Relaxed surfaces of InAg3Sb2S6 (R3)

Miller indices refer to the conventional cell with roughly a = 6.9 Å, c = 21.9 Å. A slab's termination, or an adsorbate's site, needn't be the most stable one. Unless it was free, the lattice is the bulk crystal's, which may come from another functional.

A (10-11) slab (12 Ag, 4 In, 24 S and 8 Sb atoms), relaxed in r2SCAN+rVV10 with the first 22 atoms held:
48
Lattice="8.3925 0 0 -2.7312 12.5698 0 0 0 25.9282" pbc="T T F"
Sb 2.071 2.847 10.956
Sb 4.901 9.132 10.956
S 1.668 5.882 11.413
S 4.499 12.167 11.413
Ag 5.651 1.224 12.053
Ag 0.089 7.509 12.053
S 4.039 2.872 12.537
S -1.522 9.157 12.537
Sb 3.663 5.91 12.964
Sb -1.899 12.195 12.964
S 0.584 2.069 13.557
S 3.415 8.354 13.557
S 6.187 6.208 14.722
S 0.625 12.493 14.722
Ag 7.004 2.433 14.794
Ag 0.097 5.719 14.81
Ag 1.443 8.718 14.794
Ag 2.927 12.004 14.81
In 2.834 2.504 14.852
In 5.664 8.788 14.852
S 2.362 5.09 14.97
S 5.193 11.375 14.97
Sb 4.284 9.96 7.504
S 3.815 12.391 7.72
S 0.695 6.385 7.836
Ag -0.386 8.387 8.568
S 3.345 3.742 8.957
S 2.666 9.134 9.049
S -2.066 10.077 9.025
Ag 4.607 0.387 9.147
In 2.76 6.298 9.168
S -0.416 3.035 9.284
In -0.109 0.618 9.357
Ag 5.63 3.279 9.445
Ag -1.059 5.741 9.506
S 2.345 0.473 10.114
S 5.126 6.71 10.221
S -0.456 9.131 16.131
S 5.254 2.91 16.253
Sb 4.994 5.289 16.703
Ag 0.009 3.676 16.978
Sb -0.223 12.299 17.099
S 2.003 2.251 17.226
S 4.739 8.476 17.29
Ag 3.291 10.456 17.387
S 7.122 5.631 18.053
S 1.928 12.266 18.12
Sb -1.378 8.155 18.185

A (10-11) slab (6 Ag, 2 In, 12 S and 4 Sb atoms), relaxed in r2SCAN+rVV10 with the first 11 atoms held:
24
Lattice="6.8929 0 0 -3.4465 7.6522 0 0 0 25.5007" pbc="T T F"
Sb 3.446 0.719 10.956
S -2.602 6.758 11.413
Ag 3.456 4.649 12.053
S 2.615 2.504 12.537
Sb 0 0.913 12.964
S 1.32 7.335 13.557
S -1.308 3.092 14.722
Ag -1.808 5.392 14.81
Ag 1.798 5.387 14.794
In 3.446 1.556 14.852
S 1.282 0.063 14.97
Sb -0.001 5.586 7.231
S -2.386 5.87 7.724
S 2.184 1.576 8.874
Ag 4.813 3.976 9.131
In 0.119 0.115 9.237
S 1.288 6.198 9.204
Ag 1.862 3.887 9.352
S 5.525 1.982 10.207
S 2.109 3.448 16.112
Sb -0.228 2.57 16.862
S 4.474 0.858 17.105
Ag 0.493 6.225 17.276
S -0.961 4.504 18.004

A (11-23) slab (12 Ag, 4 In, 24 S and 8 Sb atoms), relaxed in r2SCAN+rVV10 with the first 21 atoms held:
48
Lattice="8.3925 0 0 2.8306 11.5985 0 0 0 25.8935" pbc="T T F"
Ag 2.828 0.295 10.8
S 1.209 3.802 10.755
Sb 9.225 10.038 10.813
Ag 4.174 6.094 10.944
In 8.396 6.144 10.868
Sb 7.633 2.234 10.954
S 7.23 8.499 11.011
S 5.093 0.523 11.407
S 6.146 4.904 11.441
Ag 2.82 3.503 12.447
S 7.844 1.899 13.448
S 8.918 6.299 13.447
Sb 6.395 4.584 13.936
Ag 2.828 6.44 13.923
S 9.601 9.947 13.879
In 5.565 0.69 13.991
Ag 1.343 0.64 14.068
S 4.399 3.045 14.135
Sb 7.633 8.378 14.078
S 5.093 6.668 14.531
S 6.146 11.049 14.565
S 4.096 9.232 7.563
S 2.32 1.212 7.702
S 3.507 5.427 7.783
Sb 2.247 7.485 7.896
S 7.434 2.183 8.042
Sb 1.096 3.511 7.963
Ag 4.29 0.067 8.244
In 3.065 11.473 8.225
Ag 5.738 5.86 8.311
S 9.082 10.335 8.333
S 8.078 5.842 8.409
Ag 5.718 8.898 9.246
S 2.284 7.473 10.413
S 0.485 0.052 10.777
Ag 2.88 9.517 15.514
S 1.798 4.777 16.307
S 5.803 0.892 16.573
S 7.962 8.101 16.571
Ag 8.237 0.614 16.671
Sb 3.665 3.311 16.786
Ag 7.89 4.456 16.91
Ag 2.149 7.144 16.898
In 5.655 7.132 16.953
Sb 6.582 11.047 16.994
S 2.073 1.297 17.374
S 3.936 8.789 17.538
S 5.76 4.895 17.902

A (10-14) slab (9 Ag, 3 In, 18 S and 6 Sb atoms), relaxed in r2SCAN+rVV10 with the first 14 atoms held:
36
Lattice="6.8929 0 0 0 10.8603 0 0 0 26.5728" pbc="T T F"
Ag 1.639 3.232 11.261
Ag 5.245 3.219 11.25
S 4.291 6.961 11.719
Sb 3.446 9.316 12.074
S 2.138 1.236 12.408
S 1.32 8.588 13.229
In 0 0.002 13.333
S 5.586 2.291 13.387
Ag 3.456 5.514 13.38
S 4.728 9.661 14.225
Sb 3.446 1.6 14.536
S 2.615 3.952 14.929
Ag 1.798 7.594 15.311
Ag 5.085 7.606 15.323
S 0.957 2.413 7.615
Sb 0.087 4.576 7.871
S 5.585 7.759 8.251
S 2.158 8.484 8.793
S 4.811 4.126 9.061
Ag 4.247 9.834 9.221
In 3.656 6.421 9.33
Ag 0.111 1.222 9.431
S 1.366 5.22 9.957
Sb 0.181 7.92 10.216
S 6.214 10.365 10.813
S 0.872 0.531 15.739
Sb 6.854 2.845 16.376
S 5.388 5.643 16.68
Ag 0.422 9.483 17.085
In 3.184 4.347 17.316
S 2.016 6.757 17.544
S 4.781 2.172 17.572
Ag 4.947 10.641 17.918
S 1.288 3.197 18.436
Sb 6.717 6.333 18.665
S 6.004 8.646 18.936

A (11-26) slab (15 Ag, 5 In, 30 S and 10 Sb atoms), relaxed in r2SCAN+rVV10 with the first 22 atoms held:
60
Lattice="10.8603 0 0 -4.3749 11.1085 0 0 0 27.0016" pbc="T T F"
S 4.213 5.96 11.776
S 5.286 2.353 12.123
Sb 4.942 8.362 12.074
S 2.586 9.278 12.095
S 10.437 0.128 12.24
In 6.488 4.694 12.162
S 7.721 7.022 12.241
Ag -1.156 10.337 12.183
Sb 8.086 1.046 12.302
S 8.777 3.457 12.589
Ag 1.139 1.477 13.374
Ag -1.143 6.976 13.491
S -0.162 10.653 14.296
Sb 4.942 1.946 14.594
S 2.586 2.862 14.616
S 0.911 7.046 14.643
Ag -1.156 3.921 14.703
In 2.113 9.386 14.682
S 7.721 0.607 14.761
S 6.062 4.821 14.76
Sb 3.711 5.739 14.822
S 4.402 8.15 15.109
S 2.816 5.509 7.799
S 3.807 1.757 7.884
Sb 1.941 3.299 7.887
Ag 5.537 3.124 8.758
S 9.351 1.414 8.967
Ag 4.902 5.874 9.036
S 5.202 8.629 9.606
S 7.076 4.685 9.669
S -0.309 6.584 9.704
Sb -2.615 7.358 9.818
In 6.495 10.775 9.831
Sb -0.961 3.548 10.028
S -1.991 10.036 9.953
Ag 3.818 1.358 10.389
Ag 2.161 5.671 10.354
S 1.476 3.038 10.467
Ag 0.797 8.03 11.198
Ag 9.738 1.018 15.946
S -2.069 7.618 16.348
Ag 7.609 5.187 16.663
S -0.262 4.27 16.874
Sb 0.18 6.735 17.004
In 2.197 3.056 17.083
S 1.688 9.622 17.25
S 0.853 0.847 17.282
S 3.151 5.416 17.344
Ag 4.836 8.775 17.337
Sb -0.674 10.556 17.465
Ag 7.556 0.176 18.027
S 4.253 1.862 18.132
Ag 6.565 2.928 18.17
Ag 5.292 5.564 18.337
In -2.909 8.006 18.745
S 7.485 5.596 19.215
S 8.714 1.762 19.336
S 5.836 9.292 19.41
Sb -0.043 0.623 19.587
S -1.177 9.535 19.646

A (11-20) slab (9 Ag, 3 In, 18 S and 6 Sb atoms), relaxed in r2SCAN+rVV10 with the first 14 atoms held:
36
Lattice="8.3925 0 0 2.7312 10.5113 0 0 0 25.5581" pbc="T T F"
Ag 2.82 2.606 10.965
Ag 8.39 7.847 11.125
S 1.209 0.963 11.465
S 6.088 7.486 11.466
S 7.844 4.226 11.942
Sb 7.633 1.851 12.773
In 5.565 5.257 12.773
Ag 9.736 5.348 12.783
Sb 3.564 8.7 12.773
S 3.316 6.331 13.618
S 5.093 3.03 14.093
S 9.961 9.574 14.055
Ag 8.382 7.862 14.412
Ag 2.828 2.591 14.571
S 4.523 2.393 7.419
S 8.266 1.892 7.731
Ag 2.205 2.467 8.045
S 4.858 9.435 8.468
Sb 6.233 3.071 8.989
Ag 3.938 0.373 9.112
In 8.383 0.081 9.395
Sb 4.552 7.196 9.429
S 2.206 8.119 10.123
S 6.054 0.957 10.326
S 4.192 4.511 10.781
S 5.139 9.307 14.635
S 8.863 2.453 14.884
S 6.69 6.201 15.002
Sb 4.591 7.188 15.789
In 8.188 0.37 16.113
Sb 5.927 3.348 16.444
Ag 3.659 0.051 16.531
S 5.882 0.909 17.039
S 3.856 4.254 17.273
Ag 2.431 2.348 17.498
S 1.472 0.146 17.849
